Relaxed crystal structures

Ti2As (I4/mmm), relaxed in r2SCAN:
{"group": "I4/mmm", "cell": {"a": 3.67, "c": 14.162}, "sites": [["Ti", "4c", 0, 0.5, 0], ["Ti", "4e", 0, 0, 0.3216], ["As", "4e", 0, 0, 0.1374]]}

TiSiAs (I4/mmm), relaxed in r2SCAN:
{"group": "I4/mmm", "cell": {"a": 3.461, "c": 15.862}, "sites": [["Si", "4c", 0, 0.5, 0], ["Ti", "4e", 0, 0, 0.1331], ["As", "4e", 0, 0, 0.3069]]}

TiBeAs (I4/mmm), relaxed in r2SCAN:
{"group": "I4/mmm", "cell": {"a": 3.658, "c": 12.111}, "sites": [["Be", "4c", 0, 0.5, 0], ["Ti", "4e", 0, 0, 0.3458], ["As", "4e", 0, 0, 0.1366]]}

TiBeAs (P4/nmm), relaxed in r2SCAN:
{"group": "P4/nmm", "origin": 1, "cell": {"a": 3.537, "c": 6.507}, "sites": [["Be", "2a", 0, 0, 0], ["As", "2c", 0, 0.5, 0.2668], ["Ti", "2c", 0, 0.5, 0.6628]]}

V2As (I4/mmm), relaxed in r2SCAN:
{"group": "I4/mmm", "cell": {"a": 3.666, "c": 12.985}, "sites": [["V", "4c", 0, 0.5, 0], ["V", "4e", 0, 0, 0.3344], ["As", "4e", 0, 0, 0.1405]]}

Ti2VAs2 (I4/mmm), relaxed in r2SCAN:
{"group": "I4/mmm", "cell": {"a": 3.61, "c": 24.213}, "sites": [["V", "4c", 0, 0.5, 0], ["As", "4e", 0, 0, 0.0767], ["Ti", "4e", 0, 0, 0.1834], ["As", "4e", 0, 0, 0.2967], ["Ti", "4e", 0, 0, 0.4036]]}
